Relaxed surfaces of Co2FeSi (Fm-3m)

Miller indices refer to the conventional cell with roughly a = 5.6 Å. A slab's termination, or an adsorbate's site, needn't be the most stable one. Unless it was free, the lattice is the bulk crystal's, which may come from another functional.

A (110) slab with CH3 added as an adsorbate (CCo16Fe8H3Si8, net moment 40.7 μB), relaxed in RPBE with the first 16 atoms held:
36
Lattice="4.0116 5.6732 0 -4.0116 5.6732 0 0 0 20.1574" pbc="T T F"
Si 0 0 5.804
Fe 0 2.837 5.78
Si 0 5.673 5.804
Fe 0 8.51 5.78
Co -2.006 4.298 5.925
Co 2.006 4.298 5.925
Co -2.006 7.049 5.925
Co 2.006 7.049 5.925
Co 0 1.417 7.834
Si -2.006 2.837 7.795
Si 2.006 2.837 7.795
Co 0 4.256 7.834
Fe -2.006 5.673 7.843
Fe 2.006 5.673 7.843
Co 0 7.09 7.834
Co 0 9.929 7.834
Fe 0.002 2.816 9.834
Co -2.007 4.254 9.818
Co 2.014 4.258 9.814
Si -4.003 5.673 9.834
Co -2.007 7.093 9.818
Co 2.014 7.088 9.814
Fe 0.002 8.53 9.834
Si -0.014 5.673 9.856
Co -0.003 4.213 11.715
Co -0.003 7.134 11.715
Co -0.004 1.374 11.764
Si 2.013 2.854 11.802
Si 2.013 8.493 11.802
Co -0.004 9.972 11.764
Fe -1.969 5.673 11.914
Fe 1.929 5.673 11.858
C -3.436 5.674 13.491
H 0.035 0.889 13.881
H 0.035 10.459 13.881
H -2.448 5.674 14.01
